Relaxed surfaces of Nb2O5 (I4/m)

Miller indices refer to the conventional cell with roughly a = 17.4 Å, c = 3.1 Å. A slab's termination, or an adsorbate's site, needn't be the most stable one. Unless it was free, the lattice is the bulk crystal's, which may come from another functional.

A (110) slab (16 Nb and 40 O atoms), relaxed in r2SCAN:
56
Lattice="6.2024 0 0 1.5506 12.1982 0 0 0 26.6776" pbc="T T F"
O 4.506 4.577 7.085
O 1.424 3.819 7.156
O 2.356 6.579 7.634
Nb 2.799 4.948 7.861
Nb 5.906 3.609 7.962
O 5.478 1.963 8.092
O 6.155 4.344 9.7
O 3.054 4.57 9.716
O 3.105 7.728 10.439
O 6.199 7.748 10.429
O 3.066 12.076 10.988
O 6.16 12.061 10.982
Nb 1.595 7.836 11.549
Nb 4.7 7.81 11.55
Nb 3.155 4.332 11.622
Nb 6.26 4.359 11.624
O 1.57 3.228 11.66
O 4.636 3.222 11.663
O 1.458 5.785 11.681
O 4.647 5.777 11.689
O 1.523 9.725 11.697
O 4.598 9.715 11.708
Nb 1.512 11.62 12.001
Nb 4.615 11.592 12.013
O 3.045 7.707 12.993
O 6.158 7.779 12.988
O 3.06 0.972 13.214
O 6.162 0.981 13.207
O 3.057 11.195 13.434
O 6.166 11.195 13.431
O 6.157 4.394 13.65
O 3.051 4.463 13.647
Nb 1.513 0.562 14.634
Nb 4.608 0.569 14.637
O 1.522 2.452 14.94
O 4.603 2.452 14.938
O 1.459 6.386 14.957
O 4.647 6.395 14.951
Nb 3.145 7.836 15.018
Nb 6.246 7.813 15.017
O 1.564 8.94 14.983
O 4.629 8.948 14.976
Nb 1.598 4.344 15.095
Nb 4.702 4.354 15.086
O 3.06 0.101 15.66
O 6.163 0.108 15.658
O 3.108 4.445 16.201
O 6.201 4.425 16.21
O 3.051 7.597 16.925
O 6.151 7.826 16.94
O 5.469 10.189 18.573
Nb 5.903 8.543 18.687
Nb 2.797 7.206 18.777
O 2.345 5.575 18.99
O 1.423 8.332 19.488
O 4.505 7.564 19.555

A (100) slab (32 Nb and 80 O atoms), relaxed in r2SCAN:
112
Lattice="6.2024 0 0 0 17.2508 0 0 0 33.7421" pbc="T T F"
O 3.206 11.537 7.484
O 6.14 11.596 7.507
Nb 1.559 10.957 8.212
O 0.157 9.45 8.456
O 2.979 9.434 8.521
Nb 4.669 10.632 8.605
O 1.563 7.15 9.255
O 4.629 7.05 9.284
O 1.567 11.894 9.801
O 4.661 12.004 9.822
Nb 3.191 7.913 9.913
Nb 0.185 8.184 10.15
O 4.702 9.401 10.263
O 1.521 9.157 10.832
O 3.087 2.426 10.911
O 6.198 2.432 10.916
O 0.031 14.169 10.853
O 3.087 14.168 10.852
Nb 1.56 13.099 11.35
Nb 4.661 13.205 11.359
O 1.538 4.841 11.597
O 4.637 4.811 11.596
O 3.152 7.116 11.706
O 6.113 7.091 11.734
Nb 4.642 2.895 11.931
Nb 1.546 2.904 11.961
O 3.117 11.923 12.117
O 6.2 11.921 12.114
Nb 3.084 5.635 12.841
Nb 6.182 5.615 12.881
O 1.544 1.352 13.12
O 4.644 1.353 13.119
O 3.084 3.639 13.196
O 6.195 3.635 13.205
O 1.556 13.55 13.255
O 4.659 13.577 13.262
O 0.019 16.312 13.625
O 3.122 16.311 13.625
O 1.538 6.047 13.903
O 4.628 6.008 13.92
Nb 0.012 12.317 14.094
Nb 3.107 12.313 14.093
Nb 1.597 17.167 14.336
Nb 4.697 17.181 14.336
O 1.557 11.278 14.528
O 4.66 11.284 14.52
O 3.094 0.894 15.418
O 6.195 0.894 15.418
O 0.002 13.504 15.532
O 3.102 13.503 15.531
O 1.614 3.177 15.889
O 4.716 3.175 15.889
O 1.535 15.852 15.923
O 4.635 15.851 15.925
Nb 0.152 2.413 16.723
Nb 3.251 2.418 16.718
Nb 3.261 14.843 16.947
Nb 0.158 14.843 16.951
O 1.531 1.408 17.743
O 4.634 1.408 17.744
O 1.621 14.084 17.779
O 4.724 14.081 17.78
O 3.09 3.753 18.138
O 6.189 3.755 18.137
O 0.001 16.366 18.25
O 3.1 16.365 18.25
O 1.536 5.974 19.148
O 4.638 5.98 19.141
Nb 1.598 0.077 19.333
Nb 4.698 0.093 19.332
Nb 3.092 4.944 19.575
Nb 6.187 4.942 19.575
O 1.575 11.251 19.745
O 4.665 11.211 19.762
O 0.024 0.947 20.044
O 3.124 0.948 20.043
O 1.533 3.68 20.406
O 4.636 3.708 20.414
O 0.012 13.624 20.461
O 3.122 13.62 20.47
O 1.559 15.905 20.55
O 4.659 15.907 20.547
Nb 0.021 11.643 20.785
Nb 3.119 11.623 20.824
O 3.074 5.334 21.552
O 6.195 5.337 21.554
Nb 1.567 14.362 21.737
Nb 4.662 14.355 21.705
O 0.089 10.166 21.931
O 3.05 10.142 21.958
O 1.568 12.446 22.07
O 4.668 12.417 22.068
Nb 1.531 4.052 22.309
Nb 4.632 4.158 22.319
O 3.105 3.089 22.816
O 6.161 3.089 22.816
O 4.679 8.101 22.832
O 0.01 14.826 22.751
O 3.121 14.831 22.756
O 1.497 7.856 23.402
Nb 6.014 9.073 23.515
O 1.533 5.254 23.846
Nb 3.008 9.344 23.751
O 4.627 5.364 23.868
O 4.636 10.108 24.409
O 1.571 10.208 24.38
Nb 1.528 6.627 25.062
O 3.219 7.824 25.144
O 6.041 7.809 25.209
Nb 4.638 6.302 25.455
O 0.056 5.663 26.161
O 2.99 5.722 26.184

A (101) slab (32 Nb and 80 O atoms), relaxed in r2SCAN with the first 42 atoms held:
112
Lattice="12.2963 0 0 0.1955 12.2948 0 0 0 26.6862" pbc="T T F"
Nb 7.538 11.577 11.141
O 6.171 0.882 11.193
O 3.2 4.35 11.249
Nb 0.601 7.334 11.293
O 5.732 4.338 11.572
O 2.466 7.586 11.563
Nb 7.742 4.183 11.81
Nb 4.359 7.727 11.824
O 9.635 4.323 12.07
O 6.368 7.572 12.062
Nb 11.5 4.576 12.341
O 8.901 7.56 12.385
O 5.93 11.027 12.441
Nb 4.562 0.333 12.493
O 4.281 2.203 12.693
O 0.785 5.722 12.688
Nb 4.11 4.098 12.91
O 12.25 8.175 12.891
O 8.369 11.82 12.854
O 7.505 2.885 13.192
O 4.233 6.106 13.179
O 7.477 5.419 13.508
O 4.205 8.64 13.495
O 11.756 3.35 13.795
Nb 7.6 7.427 13.777
O 3.536 12 13.833
O 10.925 5.803 13.998
O 7.429 9.322 13.994
O 5.78 0.498 14.245
Nb 7.147 11.192 14.193
O 2.809 3.965 14.302
Nb 0.21 6.949 14.345
O 5.341 3.953 14.625
O 2.075 7.202 14.616
Nb 7.351 3.798 14.863
Nb 3.968 7.342 14.876
O 9.244 3.939 15.123
O 5.977 7.187 15.114
Nb 11.109 4.191 15.393
O 8.51 7.175 15.437
O 5.539 10.643 15.493
Nb 4.367 12.243 15.545
O 8.032 0.576 7.015
O 8.295 9.841 7.204
O 8.075 6.322 7.34
O 5.842 8.457 7.295
O 0.251 5.796 7.608
Nb 7.694 8.074 7.748
O 3.142 7.706 7.921
O 3.667 0.167 7.979
O 0.055 3.067 8.142
Nb 8.047 11.551 8.076
O 3.205 5.039 8.466
Nb 1.654 6.479 8.531
O 9.879 4.543 8.555
O 6.12 4.752 8.665
Nb 4.715 8.001 8.818
Nb 8.023 4.868 8.872
Nb 11.787 4.403 9.005
O 6.362 11.668 8.993
O 9.056 8.14 9.206
Nb 4.601 0.638 9.319
O 4.542 2.553 9.315
O 6.667 7.643 9.348
O 0.846 7.978 9.487
Nb 4.423 4.414 9.683
O 8.872 11.886 9.793
O 1.192 5.516 10.008
O 7.907 3.377 10.076
O 4.536 6.545 10.116
O 4.495 9.072 10.323
O 8.05 5.837 10.485
O 11.877 3.601 10.783
Nb 8.043 7.904 10.772
O 7.585 9.727 10.846
O 3.632 0.036 10.852
O 11.32 6.292 11.022
O 0.389 5.233 15.664
O 4.124 1.798 15.84
O 8.077 11.489 15.834
Nb 3.667 3.621 15.914
O 12.129 7.924 15.903
O 3.66 5.688 16.201
O 7.215 2.453 16.363
O 7.174 4.98 16.57
O 3.803 8.148 16.61
O 10.517 6.009 16.678
O 3.033 11.934 16.893
Nb 7.287 7.111 17.003
O 10.864 3.547 17.199
O 5.043 3.882 17.338
O 7.167 8.971 17.372
Nb 7.109 10.887 17.368
O 2.654 3.385 17.48
Nb 12.219 7.122 17.681
O 5.543 12.152 17.693
Nb 3.686 6.656 17.815
Nb 6.995 3.524 17.868
O 5.59 6.773 18.021
O 1.83 6.982 18.131
Nb 10.056 5.046 18.155
O 8.505 6.486 18.22
O 11.654 8.458 18.544
Nb 3.858 12.269 18.61
O 8.043 11.358 18.708
O 8.568 3.819 18.765
Nb 4.016 3.451 18.939
O 11.459 5.729 19.078
O 3.635 5.203 19.346
O 5.867 3.068 19.392
O 3.415 1.684 19.482
O 3.678 10.949 19.671

A (110) slab (16 Nb and 40 O atoms), relaxed in r2SCAN with the first 22 atoms held:
56
Lattice="6.2024 0 0 1.5506 12.1982 0 0 0 26.9782" pbc="T T F"
O 3.101 11.21 11.125
O 6.202 11.21 11.125
O 3.101 4.464 11.324
O 6.202 4.464 11.324
Nb 1.551 0.606 12.306
Nb 4.652 0.606 12.306
O 1.551 2.486 12.59
O 4.652 2.486 12.59
O 1.551 6.42 12.638
O 4.652 6.42 12.638
Nb 3.101 7.858 12.708
Nb 6.202 7.858 12.708
O 1.551 8.973 12.667
O 4.652 8.973 12.667
Nb 1.551 4.394 12.762
Nb 4.652 4.394 12.762
O 3.101 0.15 13.34
O 6.202 0.15 13.34
O 3.101 4.436 13.877
O 6.202 4.436 13.877
O 3.101 7.686 14.616
O 6.202 7.686 14.616
O 6.194 4.612 7.211
O 6.132 7.787 8.098
O 3.032 7.862 8.087
O 3.097 12.064 8.664
O 6.199 12.07 8.666
Nb 6.185 4.422 8.895
O 1.62 3.299 9.076
O 4.55 3.298 9.066
O 1.622 5.814 9.202
O 4.555 5.809 9.203
Nb 1.414 7.839 9.222
Nb 4.509 7.847 9.204
O 1.538 9.734 9.409
O 4.656 9.739 9.41
Nb 3.086 4.376 9.463
Nb 1.544 11.613 9.697
Nb 4.646 11.617 9.694
O 3.108 7.731 10.668
O 6.214 7.713 10.666
O 3.101 1.005 10.881
O 6.202 0.998 10.88
O 1.551 5.856 16.022
O 4.651 6.09 16.264
Nb 3.168 7.431 16.499
Nb 6.139 7.433 16.5
O 1.551 8.38 16.924
O 4.653 8.56 16.91
Nb 1.552 4.946 17.617
O 3.07 3.84 17.725
O 6.237 3.84 17.729
O 2.983 6.338 18.187
O 6.321 6.339 18.186
Nb 4.653 4.915 18.263
O 4.651 4.812 19.954

A (211) slab (32 Nb and 80 O atoms), relaxed in r2SCAN with the first 46 atoms held:
112
Lattice="12.2963 0 0 -0.5866 13.0419 0 0 0 26.9021" pbc="T T F"
O 2.466 7.3 11.025
O 11.316 5.774 11.133
Nb 4.359 7.546 11.189
O 6.368 7.52 11.472
O 4.672 1.982 11.665
Nb 7.147 11.717 11.661
O 7.896 2.819 11.787
O 8.901 7.661 11.763
O -0.046 8.441 11.922
O -0.149 3.512 12.102
O 4.205 9.134 12.238
O 3.2 4.293 12.262
Nb 4.953 0.237 12.364
O 7.429 9.971 12.36
O 5.732 4.433 12.553
Nb 7.742 4.408 12.836
O 0.785 6.179 12.891
O 9.635 4.654 13
Nb 11.5 5.003 13.121
O 4.233 6.748 13.145
Nb 7.6 8.194 13.055
O 5.539 11.84 13.067
O 7.978 12.733 13.061
O 3.732 0.308 13.842
O 6.171 1.202 13.835
Nb 4.11 4.847 13.847
O 7.477 6.294 13.757
Nb 0.21 8.039 13.781
O 2.075 8.388 13.902
O 10.925 6.863 14.011
Nb 3.968 8.634 14.066
O 5.977 8.609 14.349
O 4.281 3.071 14.542
Nb 6.756 12.805 14.539
O 8.51 8.749 14.64
O 7.505 3.908 14.664
O 11.859 9.53 14.8
O 11.756 4.6 14.98
O 2.809 5.381 15.139
O 3.814 10.223 15.116
Nb 4.562 1.325 15.241
O 7.038 11.06 15.237
O 5.341 5.522 15.43
Nb 7.351 5.496 15.713
O 0.394 7.268 15.769
O 9.244 5.742 15.877
O 5.381 4.311 7.37
O 3.12 5.782 7.747
O 6.177 11.538 7.856
O 5.244 0.934 8.238
O 0.141 4.232 8.152
O 3.385 11.354 8.322
O 7.653 2.677 8.403
Nb 5.662 2.796 8.361
Nb 1.41 5.502 8.488
Nb 4.973 6.058 8.564
O 6.784 6.221 8.706
O 7.694 8.7 8.929
O 0.557 7.076 9.011
Nb 7.101 10.454 9.006
O 9.64 6.748 9.092
Nb 4.597 12.227 9.113
O 4.607 7.806 9.228
O 3.894 3.151 9.285
O 0.523 1.98 9.881
O 10.142 3.22 9.877
Nb 8.304 3.41 10.038
O 6.191 3.558 10.049
Nb 8.225 7.087 9.978
Nb 12.095 3.483 10.139
O 8.261 11.464 10.074
O 5.754 10.637 10.248
O 1.429 4.919 10.251
O 4.557 5.62 10.34
O 8.101 5.152 10.801
O 3.636 12.439 10.865
O 6.682 0.093 10.958
Nb 4.435 3.664 11.014
Nb 0.521 6.913 10.975
Nb 11.189 6.129 15.927
Nb 7.274 9.378 15.888
O 5.027 12.949 15.944
O 8.074 0.603 16.038
O 3.609 7.889 16.101
O 7.153 7.422 16.562
O 5.956 2.405 16.654
O 10.28 8.123 16.651
O 3.449 1.578 16.828
Nb -0.385 9.558 16.763
Nb 3.485 5.954 16.924
O 5.519 9.484 16.853
Nb 3.406 9.632 16.864
O 1.568 9.822 17.025
O 11.187 11.062 17.021
O 7.815 9.891 17.617
O 7.103 5.236 17.674
Nb 7.113 0.815 17.79
O 2.07 6.294 17.81
Nb 4.609 2.588 17.896
O 11.153 5.966 17.891
O 4.016 4.342 17.973
O 4.926 6.82 18.196
Nb 6.737 6.984 18.338
Nb 10.299 7.54 18.414
Nb 6.048 10.246 18.541
O 4.057 10.365 18.499
O 8.324 1.688 18.58
O 11.569 8.81 18.75
O 6.466 12.108 18.664
O 5.533 1.503 19.046
O 8.59 7.26 19.155
O 6.329 8.731 19.532

A (121) slab (32 Nb and 80 O atoms), relaxed in r2SCAN with the first 48 atoms held:
112
Lattice="12.2963 0 0 0.5866 13.0419 0 0 0 26.5403" pbc="T T F"
O 0.785 5.002 11.039
O 7.505 2.126 11.213
Nb 4.11 3.372 11.204
O 6.368 6.947 11.215
Nb 7.538 11.056 11.173
O 3.927 11.926 11.335
Nb 4.359 7.154 11.41
Nb 11.5 3.969 11.645
O 2.466 7.078 11.696
O 7.82 9.285 11.805
O 4.281 1.58 11.858
O 9.635 3.787 11.967
Nb 0.601 6.896 12.018
Nb 7.742 3.711 12.253
O 8.76 11.981 12.328
O 5.732 3.918 12.448
O 4.596 8.739 12.45
Nb 7.991 7.493 12.459
Nb 5.149 12.85 12.49
O 11.316 5.862 12.624
O 3.2 4.005 12.759
O 6.321 11.306 12.915
O 12.641 8.428 13.145
O 7.868 5.604 13.191
O 4.624 6.349 13.35
O 12.147 3.525 13.395
O 6.171 0.647 13.625
O 9.292 7.949 13.781
O 1.176 6.091 13.916
O 7.896 3.215 14.091
Nb 4.501 4.46 14.081
O 6.759 8.036 14.093
Nb 7.929 12.145 14.05
O 4.318 13.015 14.212
Nb 4.75 8.242 14.288
Nb 11.891 5.057 14.522
O 2.857 8.166 14.573
O 4.672 2.668 14.736
O 8.211 10.374 14.682
O 10.026 4.875 14.844
Nb 0.992 7.985 14.896
Nb 8.133 4.8 15.13
O 8.564 0.027 15.206
O 6.123 5.006 15.325
Nb 8.382 8.582 15.337
O 4.987 9.827 15.327
Nb 4.953 0.897 15.367
O 11.707 6.951 15.502
O 4.012 3.867 7.543
O 12.006 7.299 7.619
O 11.84 4.543 7.743
O 5.638 10.948 7.762
O 6.264 1.792 8.106
O 8.88 5.499 8.297
O 2.2 5.979 8.316
Nb 4.366 2.282 8.416
O 5.935 5.694 8.442
O 7.264 7.985 8.383
O 3.771 0.455 8.5
O 8.945 2.759 8.498
Nb 4.054 5.726 8.693
Nb 6.706 9.782 8.65
Nb 10.428 4.119 8.777
Nb 0.306 6.245 8.799
O 3.042 10.928 8.9
Nb 7.638 6.33 9.341
Nb 7.358 2.662 9.414
O 8.162 10.723 9.353
Nb 4.429 11.746 9.404
O 4.23 7.473 9.481
O 3.04 2.757 9.784
O 5.451 3.219 9.789
O 10.847 5.416 9.987
O 11.268 2.902 10.066
O 5.752 10.057 10.191
O 7.573 4.445 10.281
O 12.493 7.504 10.286
O 4.029 5.263 10.519
O 6.416 12.537 10.718
O 8.78 6.951 10.794
O 3.711 5.003 15.747
O 6.663 12.458 15.822
O 8.462 6.69 16.022
O 6.74 1.897 16.349
O 12.295 4.449 16.254
O 4.919 7.508 16.259
O 1.224 9.051 16.474
O 1.645 6.537 16.553
O 7.041 8.735 16.752
O 9.451 9.196 16.756
Nb 8.063 0.207 17.136
O 8.262 4.48 17.059
Nb 5.134 9.292 17.127
O 4.33 1.23 17.188
Nb 4.854 5.623 17.199
O 9.45 1.026 17.64
Nb 12.186 5.708 17.741
Nb 8.438 6.228 17.848
Nb 2.064 7.834 17.764
Nb 5.786 2.172 17.89
O 3.547 9.195 18.042
O 8.721 11.498 18.04
O 6.557 6.26 18.098
Nb 8.126 9.671 18.124
O 5.228 3.968 18.157
O 10.292 5.975 18.225
O 3.612 6.454 18.243
O 6.227 10.161 18.434
O 6.854 1.005 18.778
O 0.652 7.41 18.797
O 0.486 4.654 18.922
O 8.479 8.086 18.998

A (121) slab (32 Nb and 80 O atoms), relaxed in r2SCAN with the first 46 atoms held:
112
Lattice="12.2963 0 0 0.5866 13.0419 0 0 0 26.1308" pbc="T T F"
O 7.505 2.126 11.009
Nb 4.11 3.372 10.999
O 6.368 6.947 11.01
Nb 7.538 11.056 10.968
O 3.927 11.926 11.13
Nb 4.359 7.154 11.205
Nb 11.5 3.969 11.44
O 2.466 7.078 11.491
O 7.82 9.285 11.6
O 4.281 1.58 11.654
O 9.635 3.787 11.762
Nb 0.601 6.896 11.814
Nb 7.742 3.711 12.048
O 8.76 11.981 12.124
O 5.732 3.918 12.243
O 4.596 8.739 12.245
Nb 7.991 7.493 12.255
Nb 5.149 12.85 12.285
O 11.316 5.862 12.42
O 3.2 4.005 12.554
O 6.321 11.306 12.71
O 12.641 8.428 12.94
O 7.868 5.604 12.986
O 4.624 6.349 13.145
O 12.147 3.525 13.191
O 6.171 0.647 13.421
O 9.292 7.949 13.577
O 1.176 6.091 13.711
Nb 7.929 12.145 13.846
O 7.896 3.215 13.886
Nb 4.501 4.46 13.876
O 6.759 8.036 13.888
O 4.318 13.015 14.007
Nb 4.75 8.242 14.083
Nb 11.891 5.057 14.317
O 2.857 8.166 14.369
O 4.672 2.668 14.531
O 8.211 10.374 14.477
O 10.026 4.875 14.639
Nb 0.992 7.985 14.691
Nb 8.133 4.8 14.925
O 8.564 0.027 15.001
O 6.123 5.006 15.12
Nb 8.382 8.582 15.132
O 4.987 9.827 15.122
Nb 4.953 0.897 15.163
O 4.109 3.955 7.349
O 5.644 11.032 7.535
O 11.71 1.263 7.72
O 6.47 2.088 7.766
O 0.185 4.009 7.858
O 8.914 5.855 7.956
Nb 4.538 2.35 8.192
O 5.99 5.735 8.198
O 2.198 5.894 8.22
O 7.204 8.073 8.157
O 3.963 0.543 8.311
Nb 6.728 9.86 8.408
Nb 4.184 5.731 8.474
O 9.287 2.592 8.566
Nb 11.281 2.668 8.575
O 3.054 11.069 8.653
Nb 0.585 5.442 9.103
Nb 7.767 6.414 9.09
Nb 7.554 2.746 9.206
O 8.193 10.763 9.156
Nb 4.471 11.804 9.201
O 4.208 7.486 9.288
O 3.103 2.844 9.514
O 5.54 3.071 9.682
O 11.065 4.824 9.747
O 7.649 4.479 10.006
O 12.418 7.128 9.987
O 5.754 10.102 9.951
O 4.16 5.261 10.303
O 11.818 2.384 10.409
O 6.42 12.551 10.525
O 8.855 6.971 10.636
O 1.063 4.858 10.836
O 11.429 7.096 15.295
O 3.637 4.983 15.495
O 6.658 12.444 15.606
O 0.674 9.569 15.722
O 8.332 6.692 15.828
O 12.37 4.825 16.143
O 4.843 7.474 16.125
O 6.738 1.851 16.179
O 1.427 7.129 16.384
O 6.952 8.882 16.448
O 9.389 9.11 16.617
O 8.284 4.467 16.843
Nb 8.02 0.149 16.93
Nb 4.938 9.208 16.925
O 4.299 1.19 16.975
Nb 4.725 5.539 17.041
Nb 11.907 6.512 17.028
O 9.438 0.884 17.478
Nb 1.211 9.285 17.556
O 3.204 9.361 17.564
Nb 5.764 2.094 17.723
Nb 8.308 6.222 17.656
O 8.528 11.41 17.82
O 10.294 6.059 17.911
O 6.502 6.218 17.933
Nb 7.954 9.603 17.938
O 5.288 3.88 17.973
O 3.578 6.099 18.174
O 12.307 7.944 18.272
O 6.022 9.865 18.364
O 0.782 10.691 18.411
O 6.848 0.921 18.596
O 8.382 7.999 18.782
